Relaxed structures from a DFT study of these cases:
- I in place of one W atom 3.1 Å below the W(100) surface
- I in place of one W atom 4.6 Å below the W(100) surface

They can include metastable forms, forms that only their symmetry keeps from distorting, and reference structures, such as a clean host or a free molecule. Many lattices were held, and may come from another functional. Learned potentials proposed many of the starting structures, and made any amorphous part.

A slab (1 I and 55 W atoms), relaxed in rev-vdW-DF2 with the first 16 atoms held:
56
Lattice="8.9724 0 0 0 8.9724 0 0 0 23" pbc="T T F"
W 2.243 0 5.5
W 6.729 0 5.5
W 0 2.243 5.5
W 4.486 2.243 5.5
W 2.243 4.486 5.5
W 6.729 4.486 5.5
W 0 6.729 5.5
W 4.486 6.729 5.5
W 0 0 7.086
W 4.486 0 7.086
W 2.243 2.243 7.086
W 6.729 2.243 7.086
W 0 4.486 7.086
W 4.486 4.486 7.086
W 2.243 6.729 7.086
W 6.729 6.729 7.086
W 0 2.244 8.664
W 4.486 2.245 8.671
W 2.243 4.485 8.654
W 6.729 4.485 8.654
W 0 6.731 8.657
W 4.486 6.73 8.67
W 2.245 8.971 8.659
W 6.727 8.971 8.66
W 0 0.004 10.246
W 4.486 0.006 10.244
W 2.251 2.242 10.245
W 6.721 2.242 10.245
W 0 4.483 10.244
W 2.249 6.729 10.248
W 6.724 6.729 10.248
W 4.486 4.479 10.256
W 2.249 0.007 11.813
W 6.724 0.007 11.812
W 0.001 2.246 11.815
W 2.265 4.465 11.798
W 6.706 4.466 11.8
W 0 6.741 11.797
W 4.487 6.724 11.84
W 4.487 2.261 11.861
W 0 0.025 13.416
W 4.486 0.044 13.395
W 2.234 2.249 13.439
W 6.739 2.247 13.441
W 8.971 4.488 13.357
W 2.24 6.688 13.411
W 6.733 6.689 13.414
W 4.486 4.487 13.483
W 2.133 4.463 14.836
W 6.838 4.459 14.836
W 0.003 2.33 14.871
W 0.006 6.892 14.871
W 4.487 6.989 14.873
W 2.221 8.763 14.861
W 6.748 8.768 14.859
I 0.003 4.42 16.949

A slab (1 I and 55 W atoms), relaxed in rev-vdW-DF2 with the first 16 atoms held:
56
Lattice="8.9724 0 0 0 8.9724 0 0 0 23" pbc="T T F"
W 2.243 0 5.5
W 6.729 0 5.5
W 0 2.243 5.5
W 4.486 2.243 5.5
W 2.243 4.486 5.5
W 6.729 4.486 5.5
W 0 6.729 5.5
W 4.486 6.729 5.5
W 0 0 7.086
W 4.486 0 7.086
W 2.243 2.243 7.086
W 6.729 2.243 7.086
W 0 4.486 7.086
W 4.486 4.486 7.086
W 2.243 6.729 7.086
W 6.729 6.729 7.086
W 6.731 0.001 8.66
W 0.003 2.243 8.67
W 4.484 2.243 8.668
W 2.244 4.487 8.654
W 6.731 4.485 8.66
W 4.483 6.729 8.665
W 8.968 6.729 8.658
W 2.244 8.971 8.654
W 0.001 0.002 10.25
W 4.488 0.003 10.246
W 6.73 2.243 10.232
W 0.001 4.485 10.25
W 4.488 4.483 10.246
W 2.25 2.243 10.25
W 2.243 6.729 10.254
W 6.724 6.729 10.254
W 2.266 -0.001 11.798
W 6.728 0.007 11.811
W 0 2.243 11.838
W 4.494 2.243 11.835
W 2.266 4.487 11.798
W 6.728 4.48 11.811
W 4.459 6.729 11.826
W 8.963 6.729 11.807
W 2.293 2.243 13.398
W 6.695 2.243 13.385
W 0.051 4.489 13.416
W 6.675 6.729 13.419
W 0.051 8.97 13.416
W 4.48 0.003 13.451
W 4.48 4.484 13.451
W 2.217 6.729 13.456
W 4.355 6.729 14.845
W 8.736 6.729 14.844
W 6.946 0.027 14.859
W 2.308 0.076 14.851
W 8.776 2.242 14.913
W 2.308 4.41 14.851
W 6.945 4.459 14.858
I 1.919 2.244 16.868

A slab (1 I and 55 W atoms), relaxed in rev-vdW-DF2 with the first 16 atoms held:
56
Lattice="8.9724 0 0 0 8.9724 0 0 0 23" pbc="T T F"
W 2.243 0 5.5
W 6.729 0 5.5
W 0 2.243 5.5
W 4.486 2.243 5.5
W 2.243 4.486 5.5
W 6.729 4.486 5.5
W 0 6.729 5.5
W 4.486 6.729 5.5
W 0 0 7.086
W 4.486 0 7.086
W 2.243 2.243 7.086
W 6.729 2.243 7.086
W 0 4.486 7.086
W 4.486 4.486 7.086
W 2.243 6.729 7.086
W 6.729 6.729 7.086
W 2.244 0 8.655
W 6.731 0.002 8.664
W 4.488 2.243 8.657
W 8.971 2.243 8.659
W 2.245 4.486 8.654
W 6.732 4.485 8.663
W 4.478 6.729 8.665
W 8.971 6.729 8.663
W 0.008 0.007 10.244
W 4.483 0.005 10.24
W 0.007 4.479 10.244
W 4.483 4.481 10.24
W 6.723 6.73 10.241
W 2.244 2.243 10.259
W 6.731 2.243 10.255
W 2.241 6.729 10.259
W 2.261 0.021 11.823
W 6.744 0.002 11.812
W 0.016 2.243 11.834
W 4.47 2.243 11.827
W 2.26 4.465 11.824
W 6.743 4.486 11.811
W 4.471 6.729 11.814
W 8.939 6.729 11.804
W 0.054 0.011 13.393
W 6.68 2.245 13.424
W 0.052 4.475 13.395
W 4.509 4.503 13.382
W 2.167 6.729 13.408
W 6.679 6.729 13.413
W 4.51 8.954 13.382
W 4.155 2.24 14.692
W 2.418 0.073 14.806
W 8.845 2.235 14.833
W 2.416 4.412 14.802
W 6.99 0.051 14.875
W 6.986 4.447 14.874
W 4.14 6.725 14.886
W 8.707 6.729 14.861
I 2.1 2.249 16.762

A slab (1 I and 55 W atoms), relaxed in rev-vdW-DF2 with the first 16 atoms held:
56
Lattice="8.9724 0 0 0 8.9724 0 0 0 23" pbc="T T F"
W 2.243 0 5.5
W 6.729 0 5.5
W 0 2.243 5.5
W 4.486 2.243 5.5
W 2.243 4.486 5.5
W 6.729 4.486 5.5
W 0 6.729 5.5
W 4.486 6.729 5.5
W 0 0 7.086
W 4.486 0 7.086
W 2.243 2.243 7.086
W 6.729 2.243 7.086
W 0 4.486 7.086
W 4.486 4.486 7.086
W 2.243 6.729 7.086
W 6.729 6.729 7.086
W 2.243 4.486 8.621
W 2.246 0 8.676
W 6.73 0 8.666
W 4.485 2.242 8.669
W 8.969 2.24 8.665
W 6.726 4.486 8.674
W 4.485 6.73 8.669
W 8.969 6.732 8.665
W 2.24 2.195 10.239
W 4.528 4.486 10.239
W 8.929 4.486 10.232
W 2.24 6.777 10.239
W 4.5 0 10.258
W 8.962 0 10.257
W 6.729 2.234 10.259
W 6.729 6.739 10.259
W 6.739 0 11.842
W 8.926 2.206 11.849
I 2.249 4.486 11.78
W 6.751 4.486 11.847
W 8.927 6.766 11.849
W 2.26 0 11.857
W 4.506 2.214 11.857
W 4.506 6.759 11.857
W 0.032 0 13.457
W 4.53 0 13.476
W 2.222 2.231 13.496
W 6.702 2.232 13.468
W 0.009 4.487 13.479
W 4.574 4.486 13.49
W 2.221 6.741 13.496
W 6.702 6.74 13.468
W 2.464 0 14.927
W 6.972 0 14.937
W 4.287 2.245 14.937
W 8.755 2.234 14.925
W 6.961 4.486 14.934
W 4.286 6.728 14.937
W 8.755 6.74 14.925
W 2.579 4.486 15.044

A slab (1 I and 55 W atoms), relaxed in rev-vdW-DF2 with the first 16 atoms held:
56
Lattice="8.9724 0 0 0 8.9724 0 0 0 23" pbc="T T F"
W 2.243 0 5.5
W 6.729 0 5.5
W 0 2.243 5.5
W 4.486 2.243 5.5
W 2.243 4.486 5.5
W 6.729 4.486 5.5
W 0 6.729 5.5
W 4.486 6.729 5.5
W 0 0 7.086
W 4.486 0 7.086
W 2.243 2.243 7.086
W 6.729 2.243 7.086
W 0 4.486 7.086
W 4.486 4.486 7.086
W 2.243 6.729 7.086
W 6.729 6.729 7.086
W 2.246 0.04 8.658
W 6.732 0.01 8.666
W 4.495 2.243 8.667
W 8.962 2.243 8.669
W 2.246 4.446 8.658
W 6.732 4.476 8.666
W 4.527 6.729 8.655
W 8.924 6.729 8.658
W 4.527 0.036 10.268
W 8.94 0.032 10.266
W 2.243 2.243 10.27
W 6.728 2.243 10.271
W 4.527 4.45 10.268
W 8.94 4.454 10.266
I 2.238 6.729 10.301
W 6.721 6.729 10.269
W 2.264 0.047 11.881
W 6.746 0.01 11.858
W 4.478 2.243 11.862
W 8.948 2.243 11.855
W 2.264 4.439 11.881
W 6.746 4.476 11.858
W 4.502 6.729 11.881
W 8.902 6.729 11.879
W 0.047 0 13.461
W 2.196 2.243 13.458
W 6.693 2.243 13.462
W 0.047 4.486 13.461
W 4.535 4.487 13.465
W 2.202 6.729 13.51
W 6.692 6.729 13.452
W 4.535 8.971 13.465
W 4.225 2.243 14.942
W 8.729 2.243 14.929
W 6.99 4.496 14.931
W 6.99 8.962 14.931
W 2.522 4.489 14.964
W 4.211 6.729 14.97
W 8.716 6.729 14.954
W 2.522 8.97 14.964
